Relaxed point defects in Y2TiO5 (Pnma)

Each is one defect in a periodic cell, named by the atoms that it adds and removes. Nearby atoms may have rearranged, and its site needn't be the most stable one. Unless it was free, the lattice is the bulk crystal's, which may come from another functional.

One O vacancy (O59Ti12Y24, charge +1, atomic moments summing to 0.6 μB), relaxed in r2SCAN:
95
Lattice="10.3399 0 0 0 11.0615 0 0 0 11.2424" pbc="T T T"
O 2.312 0.921 0.491
O 2.33 4.587 0.513
O 2.33 8.317 0.512
Y 3.765 6.452 0.65
Y 3.769 2.746 0.653
Y 3.769 10.159 0.652
O 5.13 0.921 1.179
O 5.101 4.597 1.19
O 5.101 8.308 1.19
O 7.959 0.922 1.293
Ti 8.542 2.784 1.316
O 7.904 4.617 1.293
Ti 8.557 6.453 1.33
O 7.903 8.289 1.292
Ti 8.541 10.122 1.315
O 10.291 2.807 1.679
O 10.291 10.098 1.679
O 10.294 6.453 1.756
Y 1.05 0.922 2.405
Y 1.197 4.602 2.516
Y 1.197 8.303 2.515
O 2.529 6.453 2.6
O 2.503 2.616 2.686
O 2.503 10.289 2.685
O 7.728 2.771 3.03
O 7.709 6.453 3.032
O 7.729 10.134 3.03
Y 6.402 0.922 3.107
Y 6.385 4.609 3.102
Y 6.385 8.296 3.102
O 5.161 2.749 3.876
O 5.125 6.453 3.887
O 5.161 10.155 3.876
Ti 3.43 2.832 4.294
O 2.759 4.608 4.324
Ti 3.393 6.452 4.29
O 2.759 8.297 4.324
Ti 3.429 10.073 4.294
O 10.298 4.606 4.439
O 10.298 8.299 4.439
O 0.053 0.922 4.451
Y 8.935 2.781 4.983
Y 8.937 6.452 4.976
Y 8.935 10.123 4.982
O 7.55 0.922 5.128
O 7.51 4.607 5.126
O 7.51 8.297 5.127
O 2.816 2.608 6.039
O 2.816 10.295 6.04
O 2.838 6.452 6.105
Y 1.387 4.61 6.265
Y 1.388 8.295 6.265
Y 1.285 0.921 6.398
O 0.036 2.795 6.824
O 0.07 6.452 6.798
O 0.036 10.108 6.823
O 7.588 2.769 6.92
Ti 6.954 4.612 6.95
O 7.596 6.452 6.913
O 7.588 10.135 6.92
Ti 6.97 0.921 6.954
Ti 6.954 8.292 6.95
O 5.211 4.603 7.334
O 5.21 8.301 7.335
O 5.236 0.922 7.363
Y 3.984 2.755 8.132
Y 3.963 6.452 8.123
Y 3.984 10.15 8.132
O 2.662 0.922 8.227
O 2.636 4.589 8.191
O 2.637 8.315 8.191
O 7.81 0.922 8.656
Y 9.116 2.777 8.744
O 7.796 4.617 8.656
Y 9.133 6.452 8.736
O 7.798 8.287 8.656
Y 9.117 10.128 8.743
O 0.066 0.922 9.443
O 0.058 4.608 9.51
O 0.058 8.296 9.509
Ti 1.791 0.922 9.908
O 2.428 2.764 9.947
Ti 1.792 4.601 9.913
O 2.422 6.452 9.944
Ti 1.792 8.304 9.912
O 2.427 10.141 9.946
O 5.205 2.765 10.061
O 5.213 6.452 10.058
O 5.204 10.14 10.061
Y 6.566 0.921 10.599
Y 6.558 4.618 10.6
Y 6.558 8.287 10.6
O 7.986 2.77 10.747
O 8.012 6.453 10.749
O 7.986 10.135 10.746

One Y vacancy (O60Ti12Y23, charge -2, atomic moments summing to 0.9 μB), loosely relaxed in r2SCAN:
95
Lattice="10.3399 0 0 0 11.0615 0 0 0 11.2424" pbc="T T T"
O 2.354 0.922 0.487
O 2.357 4.621 0.498
O 2.357 8.286 0.497
Y 3.751 2.759 0.648
Y 3.778 6.453 0.645
Y 3.751 10.147 0.647
O 5.13 0.923 1.187
O 5.126 4.609 1.187
O 5.126 8.297 1.187
O 7.921 0.922 1.298
Ti 8.557 2.766 1.329
O 7.919 4.613 1.295
Ti 8.554 6.453 1.318
O 7.918 8.293 1.295
Ti 8.556 10.14 1.329
O 10.304 2.782 1.649
O 10.304 10.123 1.65
O 10.297 6.453 1.673
Y 1.178 0.921 2.522
Y 1.197 4.611 2.488
Y 1.197 8.295 2.487
O 2.506 2.757 2.591
O 2.521 6.453 2.56
O 2.507 10.147 2.591
O 7.716 2.775 3.031
O 7.718 6.453 3.032
O 7.718 10.131 3.032
Y 6.404 0.922 3.124
Y 6.39 4.608 3.115
Y 6.391 8.299 3.114
O 5.134 2.776 3.85
O 5.135 10.13 3.849
O 5.121 6.453 3.859
O 10.099 0.923 4.205
O 2.86 0.921 4.283
Ti 3.401 2.75 4.305
O 2.735 4.622 4.274
Ti 3.379 6.453 4.272
O 2.734 8.283 4.275
Ti 3.401 10.154 4.303
O 10.276 4.631 4.364
O 10.277 8.274 4.364
Y 8.981 2.755 5.009
Y 8.95 6.453 4.983
Y 8.981 10.152 5.01
O 7.495 4.611 5.134
O 7.495 8.296 5.134
O 7.486 0.923 5.152
O 2.997 2.884 6.094
O 2.885 6.452 6.096
O 2.997 10.019 6.093
Y 1.393 4.599 6.243
Y 1.393 8.305 6.243
O 10.204 3.147 6.838
O 0.09 6.453 6.789
O 10.203 9.755 6.839
O 7.518 2.766 6.942
O 7.637 6.453 6.923
O 7.518 10.142 6.942
Ti 6.938 0.923 6.971
Ti 6.969 4.608 6.967
Ti 6.969 8.298 6.967
O 5.214 0.923 7.376
O 5.238 4.645 7.395
O 5.238 8.262 7.393
Y 3.936 2.75 8.134
Y 3.956 6.453 8.13
Y 3.937 10.158 8.133
O 2.611 4.619 8.209
O 2.612 8.287 8.209
O 2.76 0.922 8.329
O 7.826 0.923 8.66
Y 9.158 2.776 8.729
O 7.815 4.619 8.673
Y 9.157 6.453 8.718
O 7.815 8.287 8.672
Y 9.159 10.13 8.729
O 0.045 0.923 9.512
O 0.032 4.643 9.601
O 0.031 8.263 9.6
Ti 1.797 0.923 9.888
Ti 1.78 4.618 9.923
Ti 1.78 8.288 9.923
O 2.385 2.795 9.967
O 2.441 6.453 9.954
O 2.385 10.113 9.966
O 5.216 2.774 10.077
O 5.224 6.453 10.066
O 5.216 10.132 10.077
Y 6.573 0.922 10.595
Y 6.573 4.61 10.597
Y 6.573 8.296 10.596
O 8.002 6.453 10.748
O 7.987 2.768 10.759
O 7.988 10.138 10.758

One Ti vacancy (O60Ti11Y24, charge -4), relaxed in r2SCAN:
95
Lattice="10.3399 0 0 0 11.0615 0 0 0 11.2424" pbc="T T T"
O 2.281 4.666 0.537
O 2.282 8.239 0.537
Y 3.641 2.693 0.586
Y 3.765 6.452 0.64
Y 3.641 10.212 0.586
O 2.424 0.922 0.722
O 5.168 0.923 1.219
O 5.121 4.635 1.192
O 5.121 8.27 1.191
O 7.948 0.921 1.335
O 7.915 4.606 1.308
Ti 8.54 6.452 1.331
O 7.914 8.298 1.308
Ti 8.559 2.76 1.352
Ti 8.558 10.143 1.352
O 10.274 6.453 1.712
O 10.278 2.773 1.792
O 10.278 10.13 1.792
Y 1.276 0.921 2.517
Y 1.209 4.629 2.52
Y 1.21 8.276 2.52
O 2.505 2.831 2.64
O 2.543 6.452 2.596
O 2.506 10.073 2.639
O 7.664 2.766 3.033
O 7.681 6.452 3.03
O 7.664 10.137 3.034
Y 6.328 0.921 3.144
Y 6.35 4.605 3.106
Y 6.35 8.299 3.106
O 5.126 2.81 3.946
O 5.137 6.452 3.903
O 5.126 10.094 3.947
O 2.925 0.92 4.225
Ti 3.369 2.755 4.33
O 2.739 4.639 4.336
Ti 3.393 6.452 4.3
O 2.737 8.264 4.336
Ti 3.368 10.148 4.33
O 10.252 4.663 4.385
O 10.252 8.242 4.385
O 10.288 0.921 4.527
Y 8.956 2.763 4.965
Y 8.915 6.452 4.98
Y 8.956 10.142 4.965
O 7.51 0.922 5.12
O 7.488 4.609 5.125
O 7.487 8.296 5.125
O 2.768 2.763 6.103
O 2.888 6.452 6.109
O 2.768 10.139 6.104
Y 1.408 4.631 6.243
Y 1.408 8.273 6.244
Y 1.212 0.921 6.709
O 10.338 2.98 6.734
O 10.337 9.924 6.734
O 0.042 6.452 6.785
O 7.617 2.761 6.917
O 7.599 6.452 6.914
O 7.616 10.145 6.917
Ti 6.965 0.922 6.972
Ti 6.964 4.596 6.964
Ti 6.963 8.309 6.964
O 5.241 0.923 7.278
O 5.23 4.608 7.335
O 5.23 8.296 7.336
O 2.793 0.921 8.13
O 2.615 4.666 8.14
Y 3.975 6.452 8.13
O 2.616 8.238 8.141
Y 3.882 2.716 8.182
Y 3.882 10.189 8.182
O 0.004 0.92 8.57
O 7.683 0.922 8.711
Y 9.199 2.72 8.71
O 7.779 4.622 8.668
Y 9.147 6.452 8.73
O 7.779 8.282 8.668
Y 9.198 10.183 8.711
O 0.051 4.619 9.485
O 0.05 8.285 9.485
O 2.527 2.94 9.945
Ti 1.819 4.603 9.904
O 2.55 6.452 9.946
Ti 1.819 8.301 9.905
O 2.527 9.964 9.945
O 5.285 2.751 10.082
O 5.286 6.452 10.054
O 5.285 10.154 10.082
Y 6.561 0.921 10.637
Y 6.569 4.586 10.608
Y 6.569 8.318 10.607
O 8.08 2.754 10.771
O 8.031 6.453 10.759
O 8.08 10.149 10.77

One Ti vacancy (O60Ti11Y24, charge -3, atomic moments summing to 0.9 μB), loosely relaxed in r2SCAN:
95
Lattice="10.3399 0 0 0 11.0615 0 0 0 11.2424" pbc="T T T"
O 2.283 4.649 0.53
O 2.284 8.255 0.53
Y 3.655 2.694 0.595
Y 3.765 6.452 0.641
Y 3.655 10.211 0.594
O 2.433 0.922 0.719
O 5.174 0.923 1.191
O 5.123 4.64 1.186
O 5.123 8.265 1.186
O 7.95 0.921 1.324
Ti 8.557 2.761 1.345
O 7.918 4.606 1.306
Ti 8.544 6.452 1.334
O 7.917 8.299 1.306
Ti 8.557 10.142 1.345
O 10.276 6.452 1.72
O 10.274 2.772 1.796
O 10.274 10.132 1.797
Y 1.271 0.921 2.502
Y 1.208 4.623 2.523
Y 1.209 8.281 2.523
O 2.51 2.829 2.645
O 2.54 6.452 2.607
O 2.51 10.076 2.644
O 7.655 2.764 3.026
O 7.676 6.452 3.029
O 7.655 10.14 3.027
Y 6.32 0.921 3.123
Y 6.34 4.604 3.101
Y 6.34 8.3 3.101
O 5.113 2.793 3.941
O 5.127 6.452 3.908
O 5.113 10.11 3.942
O 2.864 0.921 4.255
Ti 3.362 2.749 4.337
Ti 3.386 6.453 4.309
Ti 3.362 10.156 4.336
O 2.738 4.626 4.361
O 10.25 4.657 4.389
O 10.249 8.247 4.389
O 2.737 8.279 4.36
O 10.263 0.921 4.536
Y 8.92 2.774 4.956
Y 8.917 6.452 4.979
Y 8.92 10.13 4.956
O 7.466 0.922 5.132
O 7.477 4.611 5.128
O 7.478 8.293 5.128
O 2.776 2.725 6.141
O 2.875 6.453 6.117
O 2.776 10.179 6.14
Y 1.399 4.627 6.251
Y 1.399 8.277 6.251
Y 1.169 0.921 6.586
O 10.323 2.956 6.707
O 10.322 9.947 6.707
O 0.046 6.451 6.784
O 7.584 2.754 6.92
O 7.594 6.452 6.922
O 7.583 10.151 6.92
Ti 6.93 0.922 6.975
Ti 6.969 4.597 6.969
Ti 6.969 8.307 6.968
O 5.19 0.923 7.361
O 5.233 4.605 7.363
O 5.233 8.298 7.363
O 2.625 4.669 8.147
Y 3.978 6.452 8.135
O 2.626 8.235 8.147
O 2.729 0.921 8.175
Y 3.928 2.797 8.199
Y 3.928 10.107 8.199
O 0.121 0.921 8.562
O 7.747 0.922 8.684
Y 9.217 2.721 8.695
O 7.807 4.612 8.662
Y 9.16 6.452 8.729
O 7.807 8.292 8.661
Y 9.217 10.182 8.695
O 0.064 4.603 9.474
O 0.064 8.299 9.474
O 2.547 2.921 9.923
Ti 1.823 4.599 9.908
O 2.54 6.452 9.948
Ti 1.823 8.305 9.908
O 2.547 9.984 9.922
O 5.295 2.76 10.066
O 5.288 6.453 10.055
O 5.294 10.145 10.066
Y 6.58 0.921 10.622
Y 6.583 4.589 10.61
Y 6.584 8.315 10.61
O 8.094 2.75 10.755
O 8.039 6.453 10.755
O 8.095 10.154 10.755

One interstitial O atom (O61Ti12Y24, charge -2), loosely relaxed in r2SCAN:
97
Lattice="10.3399 0 0 0 11.0615 0 0 0 11.2424" pbc="T T T"
O 2.285 0.891 0.51
O 2.31 4.609 0.525
O 2.281 8.321 0.507
Y 3.71 2.747 0.605
Y 3.707 6.471 0.605
Y 3.846 10.141 0.72
O 5.125 0.93 1.209
O 5.087 4.608 1.194
O 5.121 8.291 1.21
O 7.937 0.927 1.338
Ti 8.551 2.773 1.349
O 7.899 4.614 1.318
O 7.928 8.295 1.339
Ti 8.549 6.45 1.353
Ti 8.562 10.139 1.39
O 10.282 2.765 1.769
O 10.278 6.459 1.783
O 10.25 10.134 1.966
Y 1.222 4.61 2.524
Y 1.208 0.912 2.555
O 2.537 2.756 2.611
O 2.537 6.46 2.615
Y 1.211 8.304 2.568
O 2.545 10.139 2.625
O 7.658 2.779 3.033
O 7.655 6.445 3.036
O 7.636 10.141 3.05
Y 6.356 0.93 3.143
Y 6.328 4.612 3.119
Y 6.35 8.291 3.147
O 5.104 2.755 3.941
O 5.097 10.144 3.943
O 5.102 6.462 3.95
Ti 3.364 2.749 4.33
O 2.747 4.608 4.35
Ti 3.361 6.474 4.338
O 2.722 0.919 4.368
O 10.269 4.605 4.387
O 2.739 8.298 4.363
Ti 3.355 10.134 4.358
O 10.279 0.946 4.47
O 10.287 8.278 4.494
Y 8.93 2.782 4.969
Y 8.931 6.438 4.968
Y 8.948 10.144 4.972
O 7.513 0.937 5.128
O 7.467 4.611 5.125
O 7.515 8.288 5.13
O 2.838 2.749 6.152
O 2.823 6.473 6.16
O 2.831 10.134 6.161
Y 1.399 4.606 6.259
Y 1.362 0.936 6.386
Y 1.324 8.274 6.462
O 0.035 2.846 6.733
O 0.023 6.346 6.731
O 0.032 10.16 6.773
O 7.602 2.78 6.916
O 7.603 6.445 6.918
O 7.543 10.144 6.891
Ti 6.99 0.924 6.974
Ti 6.928 4.611 6.964
Ti 6.995 8.3 6.977
O 5.251 0.971 7.354
O 5.199 4.609 7.377
O 5.258 8.25 7.355
Y 4.123 10.141 8.122
Y 3.92 2.741 8.201
O 2.628 4.604 8.197
Y 3.926 6.469 8.2
O 2.683 0.845 8.252
O 2.722 8.37 8.262
O 7.826 0.917 8.671
Y 9.145 2.798 8.694
O 7.74 4.615 8.673
Y 9.15 6.431 8.693
O 7.836 8.31 8.675
Y 9.302 10.149 8.838
O 0.209 8.099 8.946
O 0.164 1.146 9.078
O 0.045 4.614 9.483
Ti 1.73 0.646 9.934
Ti 1.789 4.608 9.912
Ti 1.74 8.579 9.927
O 2.434 2.771 9.963
O 2.428 6.439 9.958
O 2.957 10.137 9.978
O 5.255 2.763 10.09
O 5.254 6.46 10.091
O 5.465 10.142 10.059
O 0.627 10.123 10.307
Y 6.628 0.915 10.611
Y 6.568 4.613 10.625
Y 6.627 8.306 10.609
O 8.057 2.775 10.769
O 8.071 6.455 10.767
O 8.091 10.14 10.81

One interstitial O atom (O61Ti12Y24, charge -1, atomic moments summing to 0.9 μB), loosely relaxed in r2SCAN:
97
Lattice="10.3399 0 0 0 11.0615 0 0 0 11.2424" pbc="T T T"
O 2.322 0.912 0.524
O 2.311 4.61 0.517
O 2.321 8.307 0.524
Y 3.734 2.756 0.623
Y 3.735 6.463 0.623
Y 3.855 10.143 0.798
O 5.142 0.938 1.211
O 5.094 4.608 1.199
O 5.139 8.285 1.21
O 7.934 0.927 1.329
Ti 8.548 2.775 1.347
O 7.904 4.611 1.319
Ti 8.547 6.446 1.347
O 7.932 8.293 1.329
Ti 8.551 10.14 1.383
O 10.281 2.772 1.762
O 10.28 6.449 1.764
O 10.261 10.139 1.861
Y 1.186 0.927 2.531
Y 1.206 4.611 2.524
Y 1.186 8.292 2.534
O 2.529 2.765 2.608
O 2.53 6.456 2.608
O 2.504 10.14 2.619
O 7.675 2.776 3.038
O 7.676 6.446 3.04
Y 6.374 0.933 3.141
Y 6.345 4.611 3.119
Y 6.373 8.287 3.14
O 7.665 10.141 3.061
O 5.109 2.76 3.923
O 5.108 6.46 3.925
O 5.085 10.14 3.866
O 2.73 0.921 4.342
Ti 3.37 2.76 4.313
O 2.749 4.61 4.346
Ti 3.369 6.461 4.315
O 2.729 8.298 4.345
Ti 3.355 10.139 4.313
O 10.274 4.608 4.418
O 10.278 0.93 4.468
O 10.277 8.292 4.474
Y 8.923 2.779 4.98
Y 8.924 6.44 4.981
Y 8.932 10.142 5
O 7.509 0.933 5.14
O 7.472 4.61 5.13
O 7.51 8.289 5.14
O 2.832 2.75 6.136
O 2.831 6.47 6.138
O 2.839 10.14 6.127
Y 1.375 0.932 6.315
Y 1.392 4.612 6.267
Y 1.373 8.285 6.322
O 0.038 2.808 6.759
O 0.036 6.409 6.757
O 0.047 10.142 6.824
O 7.583 2.776 6.921
O 7.583 6.445 6.922
O 7.55 10.142 6.902
Ti 6.986 0.918 6.983
Ti 6.917 4.61 6.959
Ti 6.986 8.304 6.983
O 5.239 0.958 7.36
O 5.184 4.609 7.361
O 5.24 8.264 7.359
Y 4.078 10.142 8.048
O 2.633 0.859 8.235
Y 3.93 2.753 8.178
O 2.624 4.609 8.201
Y 3.931 6.466 8.176
O 2.642 8.361 8.236
O 7.843 0.9 8.67
Y 9.118 2.81 8.706
O 7.724 4.609 8.674
Y 9.118 6.409 8.705
O 7.843 8.32 8.67
Y 9.332 10.14 8.874
O 0.105 8.009 9.323
O 0.096 1.215 9.353
O 0.049 4.61 9.487
Ti 1.76 0.807 9.933
Ti 1.789 4.609 9.915
Ti 1.763 8.412 9.93
O 2.457 2.776 9.96
O 2.457 6.442 9.959
O 3.043 10.138 10.016
O 5.371 10.139 10.038
O 5.247 2.757 10.076
O 5.245 6.466 10.075
O 0.895 10.139 10.174
Y 6.615 0.931 10.609
Y 6.553 4.613 10.628
Y 6.615 8.287 10.61
O 8.013 2.776 10.77
O 8.018 6.447 10.769
O 8.071 10.139 10.791

One interstitial Y atom (O60Ti12Y25, charge +3), loosely relaxed in r2SCAN:
97
Lattice="10.3399 0 0 0 11.0615 0 0 0 11.2424" pbc="T T T"
Y 9.903 8.297 0.126
O 1.817 8.296 0.428
O 2.287 0.891 0.482
O 2.289 4.64 0.482
Y 3.714 2.763 0.657
Y 3.796 6.397 0.687
Y 3.795 10.198 0.686
O 5.069 0.929 1.184
O 5.067 4.601 1.182
O 4.996 8.298 1.166
O 7.82 0.928 1.266
Ti 8.517 2.765 1.333
O 7.82 4.602 1.268
O 7.826 8.296 1.394
Ti 8.399 6.345 1.485
Ti 8.401 10.246 1.484
O 10.243 2.764 1.742
O 10.16 6.612 1.772
O 10.161 9.979 1.773
Y 1.184 0.926 2.516
Y 1.183 4.605 2.515
O 2.48 2.766 2.576
O 2.508 6.461 2.592
O 2.509 10.132 2.593
Y 1.282 8.296 2.736
O 7.661 2.765 3.013
O 7.588 6.42 3.124
O 7.588 10.172 3.123
Y 6.281 0.966 3.175
Y 6.281 4.564 3.174
Y 6.276 8.296 3.194
O 5.076 2.765 3.924
O 5.089 6.424 3.917
O 5.089 10.169 3.916
O 2.71 0.934 4.306
Ti 3.335 2.765 4.299
O 2.709 4.597 4.306
Ti 3.363 6.42 4.319
Ti 3.363 10.171 4.319
O 10.265 0.902 4.411
O 10.266 4.629 4.409
O 2.799 8.296 4.382
O 10.287 8.295 4.503
Y 8.946 2.766 4.958
Y 8.929 6.442 4.995
Y 8.929 10.149 4.994
O 7.486 0.96 5.135
O 7.485 4.571 5.134
O 7.498 8.297 5.13
O 2.834 2.765 6.115
O 2.856 6.417 6.124
O 2.857 10.176 6.124
Y 1.395 0.928 6.27
Y 1.394 4.602 6.269
Y 1.418 8.297 6.283
O 0.06 2.764 6.791
O 0.071 6.441 6.773
O 0.07 10.152 6.774
O 7.592 6.428 6.909
O 7.593 10.164 6.91
Ti 6.98 0.955 6.952
O 7.653 2.765 6.955
Ti 6.98 4.576 6.951
Ti 7.005 8.296 6.957
O 5.248 0.964 7.364
O 5.248 4.566 7.363
O 5.289 8.296 7.39
Y 3.964 2.765 8.104
Y 4.072 6.42 8.078
O 2.788 8.296 8.094
Y 4.071 10.172 8.078
O 2.677 0.907 8.203
O 2.677 4.624 8.202
Y 9.14 6.392 8.604
O 7.886 8.296 8.642
Y 9.141 10.199 8.608
O 7.821 0.92 8.686
Y 9.187 2.766 8.746
O 7.82 4.61 8.685
O 0.227 8.295 9.297
O 0.104 0.884 9.457
O 0.105 4.647 9.456
Ti 2.006 8.296 9.759
Ti 1.831 0.91 9.882
O 2.413 2.765 9.938
Ti 1.831 4.621 9.882
O 2.619 6.491 9.932
O 2.619 10.101 9.931
O 5.226 2.766 10.075
O 5.363 6.439 10.082
O 5.363 10.153 10.083
Y 6.53 0.98 10.552
Y 6.533 4.552 10.552
Y 6.535 8.296 10.573
O 8.024 2.765 10.753
O 8.362 6.662 10.809
O 8.363 9.929 10.808

One interstitial Y atom (O60Ti12Y25, charge +2, atomic moments summing to 0.9 μB), loosely relaxed in r2SCAN:
97
Lattice="10.3399 0 0 0 11.0615 0 0 0 11.2424" pbc="T T T"
Y 9.883 8.422 0.182
O 1.891 8.321 0.438
O 2.27 0.876 0.473
O 2.282 4.635 0.479
Y 3.718 2.753 0.654
Y 3.776 6.407 0.674
Y 3.766 10.165 0.667
O 5.041 0.919 1.184
O 5.054 4.603 1.181
O 4.999 8.288 1.176
O 7.782 0.978 1.276
Ti 8.509 2.767 1.331
O 7.805 4.611 1.253
O 7.844 8.249 1.388
Ti 8.44 6.356 1.466
Ti 8.392 10.266 1.488
O 10.24 2.761 1.75
O 10.202 6.581 1.772
O 10.241 9.97 1.805
Y 1.166 0.894 2.507
Y 1.184 4.601 2.511
O 2.482 2.754 2.574
O 2.53 6.456 2.598
O 2.547 10.127 2.604
Y 1.295 8.297 2.729
O 7.661 2.787 3.027
O 7.62 6.41 3.123
O 7.584 10.167 3.148
Y 6.286 0.966 3.16
Y 6.292 4.577 3.157
Y 6.305 8.296 3.175
O 5.073 2.769 3.91
O 5.105 6.428 3.931
O 5.106 10.166 3.948
O 2.708 0.926 4.314
Ti 3.332 2.76 4.292
O 2.713 4.596 4.307
Ti 3.377 6.418 4.325
Ti 3.379 10.169 4.33
O 10.262 0.909 4.418
O 10.271 4.626 4.42
O 2.805 8.292 4.391
O 10.301 8.285 4.509
Y 8.943 2.77 4.96
Y 8.935 6.44 4.998
Y 8.929 10.146 4.984
O 7.487 0.968 5.134
O 7.483 4.577 5.139
O 7.514 8.285 5.128
O 2.836 2.765 6.114
O 2.857 6.412 6.131
O 2.849 10.168 6.136
Y 1.395 0.927 6.267
Y 1.399 4.598 6.272
Y 1.413 8.297 6.288
O 0.065 2.765 6.794
O 0.077 6.444 6.792
O 0.068 10.149 6.767
Ti 6.972 0.956 6.943
O 7.6 6.429 6.914
Ti 6.995 8.292 6.943
O 7.579 10.161 6.901
O 7.647 2.772 6.953
Ti 6.98 4.582 6.952
O 5.237 0.96 7.341
O 5.268 8.289 7.334
O 5.246 4.57 7.361
Y 3.968 2.762 8.108
Y 4.072 6.417 8.087
O 2.785 8.286 8.114
Y 4.067 10.167 8.083
O 2.68 0.909 8.2
O 2.682 4.618 8.206
Y 9.141 6.409 8.635
O 7.857 8.294 8.637
Y 9.125 10.189 8.609
O 7.809 0.926 8.669
Y 9.174 2.767 8.739
O 7.817 4.618 8.685
O 0.202 8.341 9.325
O 0.096 0.884 9.444
O 0.102 4.634 9.446
Ti 1.975 8.282 9.76
Ti 1.82 0.903 9.876
O 2.412 2.757 9.938
Ti 1.823 4.606 9.884
O 2.582 6.481 9.927
O 2.585 10.099 9.909
O 5.227 2.755 10.072
O 5.358 6.443 10.078
O 5.343 10.145 10.07
Y 6.555 0.956 10.573
Y 6.534 4.543 10.562
Y 6.556 8.307 10.595
O 8.036 2.773 10.735
O 8.376 6.667 10.793
O 8.314 9.977 10.755

One interstitial Ti atom (O60Ti13Y24, charge +4), loosely relaxed in r2SCAN:
97
Lattice="10.3399 0 0 0 11.0615 0 0 0 11.2424" pbc="T T T"
O 0.889 8.292 0.37
O 2.346 0.902 0.504
O 2.348 4.628 0.505
Y 3.723 2.764 0.656
Y 3.918 6.318 0.775
Y 3.915 10.278 0.778
O 5.072 8.3 1.133
O 7.88 0.905 1.209
O 5.131 0.987 1.175
O 5.13 4.544 1.176
O 7.88 4.628 1.209
O 8.13 8.296 1.248
Ti 8.562 2.766 1.312
Ti 8.535 6.334 1.513
Ti 8.534 10.259 1.51
O 10.287 2.764 1.723
O 10.154 6.352 2.175
O 10.158 10.24 2.159
O 2.504 6.514 2.53
O 2.503 10.079 2.531
Y 1.212 0.947 2.555
O 2.555 2.765 2.593
Y 1.212 4.584 2.556
Y 1.1 8.295 2.671
O 7.701 2.766 2.979
O 7.554 6.468 3.049
O 7.558 10.125 3.049
Y 6.319 0.97 3.155
Y 6.318 4.561 3.155
Y 6.255 8.297 3.195
O 5.048 6.435 3.798
O 5.049 10.159 3.799
O 5.114 2.765 3.932
O 2.741 0.915 4.31
Ti 3.375 2.765 4.307
O 2.742 4.616 4.309
Ti 3.337 6.452 4.281
O 2.703 8.296 4.345
Ti 3.338 10.14 4.281
O 10.299 0.97 4.476
O 10.301 4.557 4.479
O 10.236 8.299 4.503
Y 8.95 6.424 4.921
Y 8.947 10.168 4.925
Y 8.965 2.765 4.983
O 7.476 0.942 5.11
O 7.477 4.589 5.109
O 7.456 8.297 5.116
O 2.852 2.765 6.137
O 2.899 6.446 6.122
O 2.899 10.146 6.122
Y 1.415 0.926 6.271
Y 1.416 4.604 6.271
Y 1.412 8.297 6.252
O 0.088 6.432 6.719
O 0.087 10.161 6.72
O 0.084 2.764 6.828
Ti 6.957 0.948 6.932
O 7.62 2.766 6.935
Ti 6.958 4.583 6.932
O 7.596 6.438 6.876
Ti 6.999 8.295 6.949
O 7.594 10.154 6.878
O 5.234 0.941 7.392
O 5.235 4.589 7.391
O 5.287 8.297 7.479
Y 3.952 2.766 8.119
Y 4.04 6.453 8.106
Y 4.038 10.139 8.106
O 2.64 8.295 8.152
O 2.682 0.836 8.284
O 2.683 4.694 8.284
Y 9.166 6.355 8.506
Y 9.165 10.237 8.509
O 7.82 0.92 8.659
Y 9.203 2.765 8.728
O 7.821 4.611 8.659
O 7.869 8.295 8.666
O 0.067 8.298 9.221
O 0.11 0.885 9.456
O 0.112 4.645 9.454
Ti 1.864 8.295 9.818
Ti 1.818 0.908 9.935
O 2.366 2.765 9.936
Ti 1.82 4.624 9.935
O 5.219 2.764 10.054
O 5.401 6.419 10.102
O 2.609 6.623 10.131
O 2.608 9.967 10.133
O 5.399 10.172 10.104
Y 6.547 1.028 10.525
Y 6.545 4.502 10.524
Y 6.445 8.294 10.493
O 8.031 2.766 10.729
O 8.651 6.662 10.759
O 8.639 9.927 10.758
Ti 9.549 8.296 10.951
